Relaxed structures from a DFT study of a neutral Bi atom on P's site in H-covered InP(001)-2×2

They can include metastable forms and reference structures, such as a clean host or a free molecule. Learned potentials proposed many of the starting structures, and made any amorphous part.

A slab (BiH16In56P63), relaxed in r2SCAN+rVV10 with the first 28 atoms held:
136
Lattice="11.7716 0 0 0 11.7716 0 0 0 35" pbc="T T F"
H 0.703 0.703 6
H 6.588 0.703 6
H 2.24 2.24 6
H 8.126 2.24 6
H 5.183 5.183 6
H 11.069 5.183 6
H 0.703 6.588 6
H 6.588 6.588 6
H 2.24 8.126 6
H 8.126 8.126 6
H 5.183 11.069 6
H 11.069 11.069 6
P 1.472 1.472 6.929
P 7.357 1.472 6.929
P 4.414 4.414 6.929
P 10.3 4.414 6.929
P 1.472 7.357 6.929
P 7.357 7.357 6.929
P 4.414 10.3 6.929
P 10.3 10.3 6.929
In 2.943 0 8.4
In 8.829 0 8.4
In 0 2.943 8.4
In 5.886 2.943 8.4
In 2.943 5.886 8.4
In 8.829 5.886 8.4
In 0 8.829 8.4
In 5.886 8.829 8.4
P 4.409 1.506 9.873
P 10.288 1.512 9.873
P 1.506 4.409 9.872
P 7.398 4.403 9.872
P 4.403 7.398 9.873
P 10.295 7.391 9.873
P 1.512 10.288 9.872
P 7.391 10.295 9.872
In 0.032 0.032 11.302
In 5.918 0.032 11.321
In 0.033 5.918 11.321
In 5.918 5.917 11.303
In 3.009 3.01 11.371
In 8.895 3.01 11.39
In 3.01 8.896 11.39
In 8.895 8.895 11.371
P 1.508 1.508 12.781
P 7.394 1.508 12.809
P 4.476 4.475 12.826
P 1.508 7.394 12.81
P 7.394 7.394 12.782
P 10.361 10.361 12.825
P 10.362 4.476 12.853
P 4.476 10.362 12.853
In 8.877 0.046 14.289
In 2.971 0.067 14.288
In 0.065 2.97 14.289
In 5.93 2.988 14.289
In 2.991 5.933 14.289
In 8.859 5.953 14.289
In 0.045 8.876 14.289
In 5.95 8.856 14.289
P 4.44 1.537 15.764
P 10.363 1.503 15.762
P 1.539 4.44 15.759
P 7.391 4.474 15.755
P 4.474 7.391 15.762
P 10.328 7.425 15.764
P 7.425 10.326 15.759
P 1.502 10.363 15.758
In 5.93 0.04 17.183
In 8.878 2.994 17.188
In 0.049 5.93 17.183
In 2.989 8.883 17.19
In 0.046 0.043 17.275
In 2.991 2.994 17.283
In 5.933 5.928 17.267
In 8.877 8.881 17.283
P 7.402 1.517 18.634
P 10.349 4.464 18.641
P 1.519 7.405 18.64
P 4.461 10.347 18.647
P 1.516 1.517 18.765
P 4.467 4.465 18.765
P 7.402 7.399 18.759
P 10.349 10.35 18.771
In 3.038 0.016 20.179
In 8.834 0.097 20.174
In 5.973 2.942 20.172
In 0.001 3.029 20.174
In 8.921 5.896 20.173
In 2.965 5.989 20.172
In 0.082 8.825 20.178
In 5.88 8.898 20.173
P 7.476 4.39 21.637
P 1.458 4.539 21.62
P 1.599 10.268 21.63
P 7.327 10.408 21.621
P 4.533 1.46 21.659
P 10.263 1.603 21.654
P 10.407 7.334 21.659
P 4.404 7.463 21.679
In 0.052 0.042 22.894
In 2.996 3.027 22.933
In 8.84 8.871 22.933
In 5.955 5.91 22.96
In 5.94 0.021 23.272
In 8.854 3.012 23.304
In 0.073 5.926 23.272
In 2.983 8.884 23.301
P 1.512 1.526 24.288
P 10.34 10.354 24.289
P 4.473 4.462 24.38
P 7.404 7.393 24.38
P 7.399 1.491 24.837
P 10.376 4.467 24.837
P 1.512 7.401 24.844
P 4.466 10.355 24.845
In 2.884 0.275 26.009
In 0.125 2.736 26.031
In 5.596 2.892 26.048
In 8.976 6.273 26.046
In 11.593 8.983 26.01
In 9.13 11.742 26.031
In 3.234 5.892 26.094
In 5.975 8.632 26.094
P 2.263 3.694 27.221
P 8.172 9.604 27.222
P 0.753 11.115 27.196
Bi 6.715 5.153 27.528
P 10.967 0.9 27.56
P 3.756 2.073 27.596
P 9.795 8.111 27.596
P 4.842 7.024 27.704
H 1.095 10.772 28.525
H 1.908 3.998 28.557
H 7.869 9.958 28.558
H 6.961 4.9 29.276

A slab (BiH16In56P63), relaxed in r2SCAN+rVV10 with the first 28 atoms held:
136
Lattice="11.7716 0 0 0 11.7716 0 0 0 35" pbc="T T F"
H 0.703 0.703 6
H 6.588 0.703 6
H 2.24 2.24 6
H 8.126 2.24 6
H 5.183 5.183 6
H 11.069 5.183 6
H 0.703 6.588 6
H 6.588 6.588 6
H 2.24 8.126 6
H 8.126 8.126 6
H 5.183 11.069 6
H 11.069 11.069 6
P 1.472 1.472 6.929
P 7.357 1.472 6.929
P 4.414 4.414 6.929
P 10.3 4.414 6.929
P 1.472 7.357 6.929
P 7.357 7.357 6.929
P 4.414 10.3 6.929
P 10.3 10.3 6.929
In 2.943 0 8.4
In 8.829 0 8.4
In 0 2.943 8.4
In 5.886 2.943 8.4
In 2.943 5.886 8.4
In 8.829 5.886 8.4
In 0 8.829 8.4
In 5.886 8.829 8.4
P 4.409 1.506 9.873
P 10.288 1.512 9.872
P 1.506 4.409 9.872
P 7.398 4.403 9.872
P 4.403 7.398 9.872
P 10.295 7.391 9.873
P 1.512 10.288 9.872
P 7.391 10.295 9.872
In 0.032 0.032 11.302
In 5.918 0.032 11.322
In 0.032 5.918 11.322
In 5.918 5.918 11.303
In 3.009 3.009 11.371
In 8.895 3.009 11.389
In 3.009 8.895 11.389
In 8.894 8.895 11.371
P 1.508 1.508 12.781
P 7.395 1.508 12.81
P 4.475 4.476 12.826
P 1.508 7.394 12.81
P 7.393 7.394 12.782
P 10.361 10.361 12.825
P 10.361 4.475 12.853
P 4.475 10.361 12.853
In 8.877 0.046 14.289
In 2.971 0.066 14.288
In 0.064 2.969 14.289
In 5.931 2.989 14.289
In 2.99 5.933 14.289
In 8.857 5.951 14.288
In 0.044 8.875 14.289
In 5.95 8.857 14.289
P 4.44 1.538 15.762
P 10.363 1.502 15.763
P 1.538 4.44 15.759
P 7.391 4.474 15.758
P 4.473 7.391 15.762
P 10.326 7.424 15.762
P 7.425 10.326 15.759
P 1.502 10.363 15.758
In 5.932 0.044 17.181
In 8.879 2.992 17.191
In 0.045 5.928 17.181
In 2.989 8.882 17.191
In 0.046 0.043 17.276
In 2.992 2.994 17.282
In 5.931 5.929 17.268
In 8.877 8.879 17.282
P 7.403 1.517 18.638
P 10.348 4.463 18.645
P 1.515 7.403 18.636
P 4.463 10.351 18.643
P 1.518 1.516 18.764
P 4.465 4.465 18.766
P 7.4 7.401 18.76
P 10.349 10.347 18.77
In 3.042 0.016 20.178
In 8.835 0.092 20.175
In 5.975 2.947 20.173
In 0.005 3.028 20.175
In 8.916 5.893 20.174
In 2.956 5.987 20.17
In 0.08 8.821 20.178
In 5.882 8.907 20.171
P 7.471 4.394 21.644
P 1.457 4.536 21.629
P 1.604 10.261 21.626
P 7.329 10.408 21.629
P 4.535 1.462 21.659
P 10.27 1.595 21.651
P 10.404 7.331 21.659
P 4.392 7.473 21.663
In 0.061 0.032 22.891
In 3 3.024 22.941
In 5.938 5.927 22.946
In 8.842 8.866 22.941
In 5.947 0.034 23.276
In 8.862 3.004 23.297
In 0.059 5.918 23.276
In 2.983 8.883 23.304
P 1.52 1.514 24.29
P 10.351 10.345 24.291
P 4.466 4.483 24.375
P 7.382 7.399 24.374
P 7.408 1.5 24.839
P 10.366 4.458 24.839
P 1.502 7.398 24.841
P 4.467 10.363 24.841
In 2.918 0.302 26.022
In 0.106 2.71 26.019
In 11.564 8.947 26.022
In 9.155 11.76 26.019
In 5.691 3.021 26.054
In 3.172 5.849 26.089
In 8.845 6.174 26.054
In 6.016 8.693 26.089
P 2.236 3.661 27.202
P 8.204 9.63 27.202
P 0.768 11.097 27.194
P 6.873 4.992 27.281
P 10.981 0.884 27.566
P 3.82 2.13 27.573
P 9.735 8.045 27.573
Bi 5.062 6.803 28.073
H 1.897 3.991 28.536
H 7.325 4.54 28.546
H 7.874 9.969 28.536
H 1.103 10.762 28.528

A slab (BiH16In56P63), relaxed in r2SCAN+rVV10 with the first 28 atoms held:
136
Lattice="11.7716 0 0 0 11.7716 0 0 0 35" pbc="T T F"
H 0.703 0.703 6
H 6.588 0.703 6
H 2.24 2.24 6
H 8.126 2.24 6
H 5.183 5.183 6
H 11.069 5.183 6
H 0.703 6.588 6
H 6.588 6.588 6
H 2.24 8.126 6
H 8.126 8.126 6
H 5.183 11.069 6
H 11.069 11.069 6
P 1.472 1.472 6.929
P 7.357 1.472 6.929
P 4.414 4.414 6.929
P 10.3 4.414 6.929
P 1.472 7.357 6.929
P 7.357 7.357 6.929
P 4.414 10.3 6.929
P 10.3 10.3 6.929
In 2.943 0 8.4
In 8.829 0 8.4
In 0 2.943 8.4
In 5.886 2.943 8.4
In 2.943 5.886 8.4
In 8.829 5.886 8.4
In 0 8.829 8.4
In 5.886 8.829 8.4
P 4.41 1.504 9.872
P 10.288 1.513 9.873
P 1.504 4.41 9.872
P 7.4 4.402 9.872
P 4.402 7.399 9.872
P 10.296 7.39 9.873
P 1.513 10.288 9.872
P 7.39 10.296 9.873
In 0.033 0.033 11.3
In 5.918 0.032 11.325
In 0.032 5.918 11.325
In 5.921 5.921 11.298
In 3.006 3.006 11.367
In 8.896 3.01 11.393
In 3.01 8.896 11.393
In 8.894 8.894 11.369
P 1.507 1.507 12.782
P 7.394 1.51 12.813
P 4.475 4.475 12.812
P 1.51 7.393 12.813
P 7.395 7.395 12.782
P 10.361 10.361 12.819
P 10.361 4.475 12.859
P 4.475 10.361 12.859
In 8.88 0.044 14.286
In 2.969 0.066 14.293
In 0.065 2.967 14.293
In 5.924 2.997 14.283
In 2.998 5.926 14.283
In 8.857 5.954 14.293
In 0.042 8.878 14.286
In 5.953 8.855 14.293
P 10.362 1.497 15.765
P 4.435 1.55 15.76
P 1.551 4.434 15.756
P 7.377 4.482 15.757
P 4.482 7.377 15.76
P 10.327 7.43 15.764
P 7.431 10.326 15.761
P 1.497 10.362 15.761
In 5.938 0.061 17.166
In 8.86 2.988 17.174
In 0.063 5.934 17.165
In 2.985 8.862 17.174
In 0.042 0.04 17.286
In 2.987 2.99 17.3
In 5.936 5.933 17.292
In 8.881 8.883 17.293
P 7.4 1.521 18.645
P 10.349 4.463 18.594
P 1.52 7.399 18.645
P 4.463 10.349 18.593
P 1.51 1.511 18.784
P 4.463 4.463 18.787
P 7.411 7.41 18.784
P 10.349 10.348 18.793
In 8.831 0.104 20.193
In 5.97 2.943 20.194
In 11.721 3.025 20.156
In 8.974 5.898 20.156
In 2.953 5.98 20.194
In 0.092 8.818 20.193
In 5.887 8.962 20.154
In 3.037 11.733 20.154
P 4.541 1.385 21.631
P 7.54 4.382 21.608
P 1.384 4.541 21.608
P 4.382 7.538 21.631
P 10.26 1.597 21.688
P 10.434 7.326 21.689
P 1.6 10.257 21.659
P 7.324 10.437 21.66
In 2.823 2.838 22.776
In 6.1 6.085 22.776
In 0.036 0.013 22.932
In 8.887 8.91 22.933
In 5.943 0.042 23.354
In 8.854 3.008 23.356
In 0.069 5.915 23.356
In 2.981 8.881 23.354
Bi 4.462 4.462 24.294
P 10.348 10.347 24.346
P 1.479 1.47 24.357
P 7.444 7.453 24.357
P 7.415 1.507 24.941
P 10.347 4.461 24.911
P 1.508 7.415 24.941
P 4.462 10.347 24.91
In 2.919 0.304 26.097
In 0.127 2.736 26.093
In 8.796 6.187 26.092
In 6.004 8.619 26.097
In 11.546 8.951 26.08
In 9.148 11.743 26.08
In 5.734 2.976 26.292
In 3.189 5.947 26.292
P 8.162 9.6 27.252
P 0.761 11.095 27.252
P 2.248 3.695 27.351
P 6.675 5.228 27.351
P 10.98 0.888 27.619
P 9.715 8.035 27.618
P 3.784 2.096 27.722
P 5.139 6.826 27.722
H 7.828 9.936 28.585
H 1.095 10.758 28.585
H 1.831 3.903 28.689
H 7.092 5.021 28.689

A slab (BiH16In56P63), relaxed in r2SCAN+rVV10 with the first 28 atoms held:
136
Lattice="11.7716 0 0 0 11.7716 0 0 0 35" pbc="T T F"
H 0.703 0.703 6
H 6.588 0.703 6
H 2.24 2.24 6
H 8.126 2.24 6
H 5.183 5.183 6
H 11.069 5.183 6
H 0.703 6.588 6
H 6.588 6.588 6
H 2.24 8.126 6
H 8.126 8.126 6
H 5.183 11.069 6
H 11.069 11.069 6
P 1.472 1.472 6.929
P 7.357 1.472 6.929
P 4.414 4.414 6.929
P 10.3 4.414 6.929
P 1.472 7.357 6.929
P 7.357 7.357 6.929
P 4.414 10.3 6.929
P 10.3 10.3 6.929
In 2.943 0 8.4
In 8.829 0 8.4
In 0 2.943 8.4
In 5.886 2.943 8.4
In 2.943 5.886 8.4
In 8.829 5.886 8.4
In 0 8.829 8.4
In 5.886 8.829 8.4
P 4.408 1.506 9.872
P 10.289 1.511 9.872
P 1.506 4.409 9.872
P 7.397 4.403 9.872
P 4.403 7.397 9.873
P 10.294 7.391 9.873
P 1.511 10.289 9.872
P 7.392 10.294 9.872
In 0.032 0.032 11.304
In 5.917 0.031 11.32
In 0.032 5.917 11.321
In 5.918 5.918 11.304
In 3.009 3.009 11.372
In 8.896 3.011 11.387
In 3.01 8.896 11.388
In 8.894 8.895 11.372
P 1.508 1.508 12.785
P 7.394 1.509 12.803
P 4.475 4.475 12.827
P 1.508 7.394 12.806
P 7.394 7.394 12.785
P 10.36 10.361 12.827
P 10.361 4.475 12.853
P 4.475 10.361 12.853
In 8.873 0.05 14.285
In 2.971 0.065 14.291
In 0.064 2.971 14.291
In 5.934 2.986 14.285
In 2.989 5.934 14.287
In 8.858 5.951 14.291
In 0.046 8.874 14.287
In 5.949 8.856 14.291
P 4.446 1.536 15.761
P 10.356 1.505 15.761
P 1.538 4.444 15.759
P 7.391 4.47 15.758
P 4.472 7.389 15.763
P 10.33 7.424 15.763
P 7.422 10.332 15.757
P 1.503 10.358 15.76
In 5.929 0.04 17.19
In 8.879 2.996 17.198
In 0.047 5.93 17.188
In 2.989 8.878 17.196
In 0.037 0.038 17.266
In 3 2.998 17.273
In 5.928 5.92 17.266
In 8.88 8.888 17.273
P 7.403 1.517 18.645
P 1.517 7.403 18.65
P 1.517 1.517 18.735
P 10.351 4.466 18.654
P 7.403 7.403 18.736
P 4.46 10.345 18.655
P 4.461 4.465 18.774
P 10.349 10.346 18.774
In 3.012 0.014 20.163
In 8.837 0.095 20.18
In 5.971 2.941 20.18
In 0.025 3.022 20.162
In 8.92 5.923 20.165
In 2.954 5.983 20.189
In 0.083 8.825 20.189
In 5.888 8.885 20.165
P 4.496 1.457 21.642
P 10.312 1.58 21.642
P 7.468 4.425 21.617
P 1.451 4.528 21.647
P 1.586 10.279 21.647
P 7.341 10.383 21.618
P 10.416 7.334 21.678
P 4.392 7.474 21.678
In 0.054 0.028 22.967
In 2.983 3.008 22.967
In 5.932 5.918 22.967
In 8.877 8.89 22.967
In 8.965 3.1 23.212
In 5.843 11.707 23.213
In 0.072 5.922 23.31
In 2.965 8.885 23.31
P 1.518 1.518 24.355
P 4.432 4.489 24.39
P 7.404 7.404 24.351
P 10.377 10.318 24.39
P 10.376 4.473 24.88
P 1.519 7.404 24.851
P 4.433 10.334 24.881
Bi 7.405 1.518 25.013
In 2.948 0.336 26.084
In 0.089 2.7 26.084
In 3.205 5.917 26.089
In 8.788 6.154 26.069
In 6.021 8.654 26.07
In 11.604 8.89 26.09
In 5.519 3.21 26.295
In 9.29 11.597 26.295
P 2.161 3.789 27.262
P 6.59 5.336 27.334
P 8.219 9.471 27.334
P 0.876 11.019 27.263
P 5.02 6.892 27.625
P 9.789 7.915 27.625
P 11.135 0.825 27.713
P 3.673 2.211 27.713
H 1.765 4.143 28.575
H 1.271 10.665 28.575
H 6.94 5.047 28.674
H 7.869 9.759 28.675

A slab (BiH16In56P63), relaxed in r2SCAN+rVV10 with the first 28 atoms held:
136
Lattice="11.7716 0 0 0 11.7716 0 0 0 35" pbc="T T F"
H 0.703 0.703 6
H 6.588 0.703 6
H 2.24 2.24 6
H 8.126 2.24 6
H 5.183 5.183 6
H 11.069 5.183 6
H 0.703 6.588 6
H 6.588 6.588 6
H 2.24 8.126 6
H 8.126 8.126 6
H 5.183 11.069 6
H 11.069 11.069 6
P 1.472 1.472 6.929
P 7.357 1.472 6.929
P 4.414 4.414 6.929
P 10.3 4.414 6.929
P 1.472 7.357 6.929
P 7.357 7.357 6.929
P 4.414 10.3 6.929
P 10.3 10.3 6.929
In 2.943 0 8.4
In 8.829 0 8.4
In 0 2.943 8.4
In 5.886 2.943 8.4
In 2.943 5.886 8.4
In 8.829 5.886 8.4
In 0 8.829 8.4
In 5.886 8.829 8.4
P 4.409 1.505 9.874
P 10.288 1.513 9.873
P 1.505 4.41 9.875
P 7.399 4.401 9.866
P 4.403 7.397 9.873
P 10.295 7.392 9.874
P 1.512 10.288 9.87
P 7.391 10.296 9.875
In 0.033 0.03 11.299
In 5.917 0.032 11.326
In 0.033 5.92 11.326
In 5.922 5.914 11.296
In 3.008 3.008 11.374
In 8.892 3.013 11.387
In 3.008 8.897 11.388
In 8.896 8.896 11.374
P 1.506 1.504 12.783
P 7.391 1.517 12.81
P 4.484 4.473 12.822
P 1.51 7.399 12.812
P 7.397 7.385 12.778
P 10.365 10.363 12.826
P 10.353 4.479 12.853
P 4.471 10.36 12.856
In 2.967 0.063 14.295
In 8.882 0.06 14.281
In 0.051 2.965 14.281
In 5.928 2.989 14.301
In 3.006 5.937 14.279
In 8.858 5.955 14.3
In 5.945 8.84 14.278
In 0.048 8.88 14.296
P 1.543 4.439 15.721
P 7.426 10.322 15.721
P 4.435 1.535 15.772
P 10.359 1.506 15.774
P 7.388 4.478 15.773
P 4.478 7.388 15.774
P 10.33 7.43 15.772
P 1.502 10.363 15.777
In 5.929 0.006 17.157
In 8.873 2.999 17.209
In 0.082 5.931 17.157
In 2.994 8.878 17.207
In 0.042 0.047 17.294
In 2.955 2.992 17.268
In 5.933 5.927 17.294
In 8.88 8.916 17.267
P 7.406 1.462 18.612
P 10.403 4.461 18.619
P 1.515 7.405 18.656
P 7.402 7.452 18.746
P 4.461 10.351 18.663
P 1.51 1.52 18.79
P 4.414 4.463 18.753
P 10.346 10.356 18.797
In 5.831 2.798 20.07
In 9.064 6.039 20.071
In 8.836 0.102 20.219
In 11.766 3.027 20.22
In 2.938 5.982 20.209
In 0.107 8.85 20.204
In 5.887 8.925 20.21
In 3.012 11.762 20.205
P 4.492 1.399 21.712
P 10.302 1.563 21.721
Bi 7.507 4.358 21.675
P 1.442 4.533 21.68
P 10.467 7.374 21.712
P 4.329 7.537 21.687
P 1.593 10.272 21.687
P 7.333 10.424 21.68
In 0.074 0.019 22.987
In 2.976 2.996 22.974
In 8.871 8.891 22.974
In 5.809 6.056 23.071
In 5.955 0.026 23.36
In 0.067 5.91 23.36
In 2.957 8.909 23.374
In 8.999 2.867 23.538
P 1.517 1.522 24.391
P 4.416 4.464 24.413
P 7.402 7.449 24.412
P 10.343 10.349 24.392
P 1.52 7.396 24.931
P 4.469 10.346 24.932
P 7.406 1.454 24.998
P 10.412 4.46 24.999
In 2.933 0.305 26.111
In 5.682 3.063 26.113
In 8.802 6.184 26.113
In 11.561 8.932 26.111
In 0.161 2.721 26.175
In 3.22 5.85 26.159
In 6.015 8.645 26.158
In 9.144 11.705 26.176
P 6.648 5.217 27.28
P 0.79 11.076 27.282
P 2.298 3.684 27.351
P 8.181 9.567 27.351
P 11.005 0.861 27.676
P 3.865 2.124 27.66
P 5.09 6.776 27.654
P 9.742 8 27.66
H 6.988 4.878 28.612
H 1.137 10.729 28.61
H 1.965 3.981 28.694
H 7.884 9.9 28.694

A slab (BiH16In56P63), relaxed in r2SCAN+rVV10 with the first 28 atoms held:
136
Lattice="11.7716 0 0 0 11.7716 0 0 0 35" pbc="T T F"
H 0.703 0.703 6
H 6.588 0.703 6
H 2.24 2.24 6
H 8.126 2.24 6
H 5.183 5.183 6
H 11.069 5.183 6
H 0.703 6.588 6
H 6.588 6.588 6
H 2.24 8.126 6
H 8.126 8.126 6
H 5.183 11.069 6
H 11.069 11.069 6
P 1.472 1.472 6.929
P 7.357 1.472 6.929
P 4.414 4.414 6.929
P 10.3 4.414 6.929
P 1.472 7.357 6.929
P 7.357 7.357 6.929
P 4.414 10.3 6.929
P 10.3 10.3 6.929
In 2.943 0 8.4
In 8.829 0 8.4
In 0 2.943 8.4
In 5.886 2.943 8.4
In 2.943 5.886 8.4
In 8.829 5.886 8.4
In 0 8.829 8.4
In 5.886 8.829 8.4
P 4.41 1.505 9.875
P 10.288 1.512 9.87
P 1.505 4.409 9.873
P 7.398 4.403 9.873
P 4.402 7.399 9.867
P 10.296 7.391 9.875
P 1.513 10.288 9.873
P 7.392 10.295 9.873
In 0.031 0.033 11.299
In 5.92 0.032 11.326
In 0.032 5.916 11.326
In 5.914 5.921 11.296
In 3.008 3.008 11.374
In 8.897 3.008 11.388
In 3.012 8.892 11.387
In 8.896 8.896 11.374
P 1.505 1.506 12.782
P 7.398 1.51 12.812
P 4.473 4.484 12.822
P 1.516 7.391 12.81
P 7.385 7.397 12.778
P 10.363 10.365 12.826
P 10.36 4.472 12.856
P 4.479 10.354 12.853
In 8.881 0.049 14.295
In 2.966 0.053 14.281
In 0.062 2.966 14.295
In 5.936 3.004 14.279
In 2.99 5.929 14.3
In 8.842 5.947 14.279
In 0.058 8.88 14.281
In 5.953 8.857 14.3
P 4.439 1.543 15.726
P 10.322 7.426 15.726
P 10.363 1.502 15.779
P 1.536 4.435 15.768
P 7.388 4.478 15.77
P 4.478 7.388 15.776
P 7.43 10.329 15.768
P 1.506 10.36 15.77
In 5.934 0.078 17.158
In 8.875 2.996 17.206
In 0.01 5.926 17.157
In 2.996 8.876 17.207
In 0.05 0.039 17.293
In 2.989 2.959 17.269
In 5.93 5.93 17.293
In 8.913 8.882 17.269
P 1.464 7.406 18.611
P 4.46 10.401 18.619
P 7.406 1.514 18.655
P 10.351 4.46 18.662
P 7.451 7.402 18.747
P 1.519 1.511 18.79
P 4.464 4.416 18.754
P 10.355 10.347 18.797
In 2.817 5.85 20.074
In 6.02 9.046 20.075
In 3.038 0.005 20.218
In 8.861 0.118 20.206
In 5.971 2.927 20.207
In 11.751 3.002 20.206
In 8.937 5.897 20.207
In 0.091 8.825 20.217
P 4.533 1.443 21.702
P 10.273 1.593 21.714
P 7.542 4.324 21.658
P 1.399 4.495 21.686
P 10.423 7.333 21.702
Bi 4.36 7.506 21.722
P 1.563 10.302 21.694
P 7.371 10.467 21.687
In 0.037 0.056 22.988
In 2.978 2.993 22.97
In 8.873 8.888 22.97
In 6.083 5.782 23.072
In 5.935 0.042 23.359
In 8.884 2.983 23.377
In 0.052 5.93 23.358
In 2.83 9.036 23.543
P 1.526 1.517 24.391
P 4.467 4.414 24.408
P 7.451 7.399 24.406
P 10.349 10.34 24.392
P 7.392 1.521 24.934
P 10.345 4.474 24.935
P 1.455 7.405 24.995
P 4.461 10.41 24.996
In 0.116 2.745 26.11
In 3.25 5.867 26.101
In 5.998 8.614 26.1
In 9.12 11.75 26.11
In 2.912 0.349 26.177
In 5.656 3.034 26.163
In 8.831 6.21 26.162
In 11.517 8.954 26.177
P 2.253 3.738 27.295
P 6.655 5.21 27.283
P 8.128 9.613 27.295
P 0.747 11.118 27.304
P 10.956 0.91 27.641
P 5.091 6.774 27.634
P 3.8 2.181 27.721
P 9.685 8.065 27.721
H 1.901 4.104 28.616
H 6.975 4.891 28.624
H 7.761 9.964 28.616
H 1.068 10.798 28.645

A slab (BiH16In56P63), relaxed in r2SCAN+rVV10 with the first 28 atoms held:
136
Lattice="11.7716 0 0 0 11.7716 0 0 0 35" pbc="T T F"
H 0.703 0.703 6
H 6.588 0.703 6
H 2.24 2.24 6
H 8.126 2.24 6
H 5.183 5.183 6
H 11.069 5.183 6
H 0.703 6.588 6
H 6.588 6.588 6
H 2.24 8.126 6
H 8.126 8.126 6
H 5.183 11.069 6
H 11.069 11.069 6
P 1.472 1.472 6.929
P 7.357 1.472 6.929
P 4.414 4.414 6.929
P 10.3 4.414 6.929
P 1.472 7.357 6.929
P 7.357 7.357 6.929
P 4.414 10.3 6.929
P 10.3 10.3 6.929
In 2.943 0 8.4
In 8.829 0 8.4
In 0 2.943 8.4
In 5.886 2.943 8.4
In 2.943 5.886 8.4
In 8.829 5.886 8.4
In 0 8.829 8.4
In 5.886 8.829 8.4
P 4.406 1.511 9.872
P 10.288 1.51 9.873
P 1.511 4.406 9.872
P 7.392 4.406 9.872
P 4.406 7.392 9.872
P 10.296 7.393 9.874
P 1.51 10.288 9.873
P 7.393 10.296 9.873
In 0.029 0.029 11.307
In 5.922 0.043 11.315
In 0.044 5.922 11.314
In 5.92 5.92 11.313
In 3.007 3.007 11.381
In 8.883 3.005 11.382
In 3.005 8.883 11.382
In 8.898 8.898 11.376
P 1.504 1.504 12.79
P 7.392 1.51 12.82
P 4.475 4.475 12.837
P 10.361 4.475 12.821
P 1.51 7.392 12.82
P 7.399 7.399 12.791
P 4.475 10.361 12.821
P 10.361 10.361 12.841
In 2.969 0.034 14.273
In 8.874 0.049 14.306
In 0.032 2.968 14.272
In 5.928 2.992 14.306
In 2.994 5.93 14.306
In 8.89 5.954 14.272
In 0.048 8.873 14.306
In 5.952 8.888 14.273
P 4.442 1.492 15.744
P 1.492 4.441 15.741
P 7.436 4.475 15.74
P 4.475 7.436 15.744
P 10.359 1.504 15.784
P 10.329 7.424 15.784
P 7.424 10.329 15.781
P 1.504 10.36 15.781
In 5.93 0.039 17.219
In 2.864 2.866 17.193
In 8.881 2.995 17.227
In 0.042 5.927 17.219
In 6.059 6.056 17.184
In 2.993 8.884 17.227
In 0.026 0.023 17.302
In 8.897 8.9 17.309
P 7.449 1.471 18.678
P 10.349 4.463 18.689
P 1.471 7.449 18.678
P 4.463 10.349 18.689
P 1.475 1.474 18.816
P 7.445 7.445 18.815
P 10.349 10.349 18.816
Bi 4.463 4.463 18.856
In 3.038 0.003 20.231
In 8.862 0.073 20.244
In 11.763 3.027 20.231
In 8.931 5.896 20.23
In 0.061 8.85 20.244
In 5.886 8.92 20.231
In 6.123 2.786 20.38
In 2.799 6.138 20.381
P 10.274 1.595 21.733
P 10.42 7.328 21.733
P 1.595 10.272 21.707
P 7.329 10.422 21.707
P 4.533 1.387 21.778
P 7.536 4.387 21.751
P 1.388 4.535 21.751
P 4.39 7.537 21.778
In 0.06 0.042 22.994
In 2.984 3.002 22.984
In 5.939 5.92 22.983
In 8.863 8.88 22.995
In 8.9 3.005 23.418
In 0.023 5.918 23.417
In 2.977 8.927 23.418
In 5.946 11.767 23.417
P 1.523 1.523 24.395
P 4.462 4.462 24.384
P 7.4 7.4 24.395
P 10.347 10.347 24.389
P 7.41 1.513 24.944
P 1.513 7.41 24.944
P 10.347 4.461 24.998
P 4.462 10.347 24.996
In 2.918 0.318 26.142
In 0.129 2.728 26.144
In 5.678 3.058 26.117
In 3.245 5.865 26.117
In 8.794 6.194 26.144
In 6.004 8.605 26.142
In 11.558 8.949 26.128
In 9.137 11.746 26.128
P 2.279 3.716 27.298
P 6.644 5.207 27.298
P 8.156 9.596 27.298
P 0.767 11.098 27.298
P 10.978 0.884 27.664
P 3.84 2.159 27.664
P 5.083 6.763 27.664
P 9.717 8.039 27.664
H 1.952 4.06 28.631
H 6.971 4.862 28.631
H 7.824 9.936 28.631
H 1.099 10.758 28.631
